Relaxed structures: P-3m1 Ba3MgNb2O9(0001) on P42/mnm MnF2(101)

2 cells of Ba3MgNb2O9(0001) on 2 of MnF2(101), with [2-1-10] along [10-1]; the film is strained by +1.5% and −3.1% in the plane and +0.6% along its normal. The learned potential PET-MAD placed the film on the substrate, for up to three pairs of terminations. DFT then relaxed up to 6 Å on each side of the interface, with the rest of the substrate held and the rest of the film rigid, and the same atoms of each slab alone.

The interface (18 Ba, 56 F, 6 Mg, 28 Mn, 12 Nb and 54 O atoms), relaxed in r2SCAN+rVV10:
174
Lattice="0 5.8483 0 -9.6708 0 0 0 0 53.76" pbc="T T F"
F -8.723 1.115 6.942
F -3.887 1.115 6.942
F -8.201 4.039 6.942
F -3.366 4.039 6.942
Mn -7.253 2.33 7.769
Mn -2.418 2.33 7.769
Mn -4.835 5.254 7.769
Mn 0 5.254 7.769
F -6.305 0.621 8.595
F -1.47 0.621 8.595
F -5.784 3.545 8.595
F -0.948 3.545 8.595
F -8.201 2.189 9.662
F -3.366 2.189 9.662
F -8.723 5.113 9.662
F -3.887 5.113 9.662
Mn -7.253 0.48 10.489
Mn -2.418 0.48 10.489
Mn -4.835 3.404 10.489
Mn 0 3.404 10.489
F -5.784 1.695 11.315
F -0.948 1.695 11.315
F -6.305 4.619 11.315
F -1.47 4.619 11.315
F -8.201 0.338 12.382
F -3.366 0.338 12.382
F -8.723 3.262 12.382
F -3.887 3.262 12.382
Mn -4.835 1.553 13.209
Mn 0 1.553 13.209
Mn -7.253 4.478 13.209
Mn -2.418 4.478 13.209
F -6.305 2.768 14.035
F -1.47 2.768 14.035
F -5.784 5.693 14.035
F -0.948 5.693 14.035
F -8.723 1.412 15.102
F -3.887 1.412 15.102
F -8.201 4.336 15.102
F -3.366 4.336 15.102
Mn -7.253 2.627 15.928
Mn -2.418 2.627 15.928
Mn -4.835 5.551 15.928
Mn 0 5.551 15.928
F -6.305 0.918 16.755
F -1.47 0.918 16.755
F -5.784 3.842 16.755
F -0.948 3.842 16.755
F -8.201 2.486 17.822
F -3.366 2.486 17.822
F -8.723 5.41 17.822
F -3.887 5.41 17.822
Mn -7.253 0.777 18.648
Mn -2.418 0.777 18.648
Mn -4.835 3.701 18.648
Mn 0 3.701 18.648
F -5.784 1.992 19.475
F -0.948 1.992 19.475
F -6.305 4.916 19.475
F -1.47 4.916 19.475
F -3.597 0.612 20.416
F -8.54 3.581 20.464
F -3.962 3.472 20.634
F -8.04 0.59 20.654
Mn -9.501 1.864 21.262
Mn -2.536 4.871 21.322
Mn -4.985 1.784 21.398
Mn -7.18 4.75 21.537
F -1.174 3.399 21.789
F -1.459 0.701 21.916
F -6.539 2.871 22.211
F -5.521 5.8 22.27
F -3.243 4.366 23.206
F -9.016 1.699 23.26
Mn -1.952 2.264 23.278
F -3.95 1.798 23.721
F -8.204 4.626 23.703
Mn -7.575 2.727 24.124
Mn -4.405 5.591 24.246
F -6.272 1.114 24.543
F -1.636 0.704 24.562
F -1.078 3.552 24.552
F -5.723 3.891 24.584
Mn -0.195 5.24 25.329
Mg -4.985 2.308 25.545
O -4.169 0.557 26.283
O -8.947 0.895 26.587
O -8.913 3.728 26.601
Ba -1.734 2.251 26.671
O -4.035 3.642 26.689
Ba -6.701 5.257 26.662
O -6.522 2.348 26.815
O -1.681 5.173 26.86
Nb -3.37 5.155 27.629
Nb -8.214 2.309 27.651
O -2.647 0.88 28.923
O -0.169 2.311 28.932
O -5.016 5.251 28.886
O -7.437 0.842 28.984
Ba -5.013 2.305 29.044
O -7.443 3.789 29
O -2.613 3.78 29.023
Ba -0.164 5.228 29.013
Nb -1.782 2.309 30.231
Nb -6.618 5.228 30.229
O -5.819 0.793 31.286
O -0.978 0.893 31.283
Ba -8.203 2.306 31.34
O -3.361 2.307 31.288
O -0.984 3.717 31.286
O -5.814 3.818 31.283
O -8.196 5.231 31.288
Ba -3.368 5.23 31.34
Mg -4.992 2.306 32.522
Mg -0.156 5.23 32.522
Ba -1.783 2.306 33.703
Ba -6.618 5.23 33.703
O -4.168 0.793 33.758
O -9.004 0.894 33.759
O -6.622 2.303 33.758
O -9.004 3.717 33.758
O -4.168 3.818 33.759
O -1.786 5.227 33.758
Nb -8.217 2.305 34.805
Nb -3.382 5.229 34.805
O -7.41 0.842 36.079
O -2.576 0.843 36.083
Ba -4.993 2.306 36.08
O -0.157 2.304 36.077
O -7.412 3.768 36.083
O -2.575 3.767 36.079
O -4.993 5.228 36.077
Ba -0.158 5.23 36.08
Nb -1.768 2.305 37.354
Nb -6.604 5.229 37.354
O -5.819 0.793 38.402
O -0.978 0.893 38.4
O -3.361 2.307 38.404
O -0.984 3.717 38.402
O -5.814 3.818 38.4
O -8.196 5.231 38.404
Ba -8.203 2.306 38.457
Ba -3.368 5.23 38.457
Mg -4.992 2.306 39.638
Mg -0.156 5.23 39.638
Ba -1.783 2.306 40.819
Ba -6.618 5.23 40.819
O -4.168 0.793 40.875
O -9.004 0.894 40.875
O -6.622 2.303 40.874
O -9.004 3.717 40.875
O -4.168 3.818 40.875
O -1.786 5.227 40.874
Nb -8.211 2.307 41.94
Nb -3.393 5.233 41.929
Ba -0.144 5.232 43.046
O -2.537 0.814 43.24
O -7.441 0.854 43.194
Ba -4.984 2.308 43.232
O -0.123 2.305 43.243
O -7.439 3.754 43.193
O -2.54 3.789 43.241
O -4.982 5.231 43.171
Nb -1.813 2.312 44.548
Nb -6.569 5.231 44.503
O -5.794 0.781 45.414
O -3.387 2.288 45.42
O -5.776 3.834 45.404
Ba -8.005 2.309 45.468
O -8.158 5.209 45.611
Ba -3.502 5.244 45.555
O -0.995 0.931 45.671
O -1.015 3.692 45.679
Mg -0.197 5.233 46.246

The strained slab of P-3m1 Ba3MgNb2O9(0001) alone (18 Ba, 6 Mg, 12 Nb and 54 O atoms), relaxed in r2SCAN+rVV10:
90
Lattice="0 5.8483 0 -9.6708 0 0 0 0 33.6" pbc="T T F"
Mg -4.858 2.599 6.618
O -4.02 1.075 7.21
O -4.072 4.142 7.229
O -6.559 2.567 7.265
Ba -1.559 2.619 7.346
Ba -6.705 5.52 7.422
O -8.953 1.198 7.477
O -8.919 3.999 7.465
O -1.663 5.477 7.467
Nb -3.243 5.53 8.335
Nb -8.152 2.593 8.372
O -2.507 1.155 9.639
O -2.517 4.025 9.649
O -4.923 5.527 9.635
O -7.283 1.121 9.688
O -0.067 2.604 9.713
O -7.276 4.068 9.687
Ba -0.07 5.522 9.655
Ba -4.906 2.601 9.82
Nb -6.509 5.522 10.945
Nb -1.658 2.601 10.956
O -5.719 1.085 12.006
O -0.878 1.185 12.004
O -3.261 2.599 12.008
O -0.884 4.009 12.006
O -5.713 4.11 12.004
O -8.096 5.523 12.008
Ba -8.103 2.598 12.061
Ba -3.268 5.522 12.061
Mg -4.892 2.598 13.242
Mg -0.056 5.522 13.242
Ba -1.683 2.598 14.423
Ba -6.518 5.522 14.423
O -4.068 1.085 14.479
O -8.904 1.186 14.479
O -6.521 2.595 14.478
O -8.903 4.009 14.479
O -4.068 4.11 14.479
O -1.686 5.519 14.478
Nb -8.117 2.597 15.526
Nb -3.282 5.521 15.526
O -7.31 1.134 16.8
O -2.476 1.135 16.803
Ba -4.893 2.598 16.8
O -0.057 2.595 16.798
O -7.312 4.059 16.803
O -2.475 4.058 16.8
O -4.893 5.52 16.798
Ba -0.058 5.522 16.8
Nb -1.668 2.597 18.075
Nb -6.504 5.521 18.075
O -5.719 1.085 19.122
O -0.878 1.185 19.12
O -3.261 2.599 19.124
O -0.884 4.009 19.122
O -5.713 4.11 19.12
O -8.096 5.523 19.124
Ba -8.103 2.598 19.177
Ba -3.268 5.522 19.177
Mg -4.892 2.598 20.358
Mg -0.056 5.522 20.358
Ba -1.683 2.598 21.54
Ba -6.518 5.522 21.54
O -4.068 1.085 21.595
O -8.904 1.186 21.596
O -6.521 2.595 21.594
O -8.903 4.009 21.595
O -4.068 4.11 21.596
O -1.686 5.519 21.594
Nb -3.292 5.524 22.65
Nb -8.111 2.599 22.66
Ba -0.043 5.524 23.766
O -7.341 1.146 23.914
O -7.339 4.046 23.914
O -4.882 5.523 23.892
O -2.437 1.106 23.961
Ba -4.884 2.599 23.952
O -0.023 2.597 23.963
O -2.44 4.08 23.962
Nb -6.469 5.522 25.223
Nb -1.713 2.603 25.268
O -5.694 1.073 26.135
O -3.287 2.58 26.141
O -5.676 4.125 26.124
Ba -7.905 2.601 26.188
O -8.058 5.5 26.331
Ba -3.402 5.535 26.275
O -0.895 1.223 26.391
O -0.915 3.983 26.399
Mg -0.097 5.525 26.966
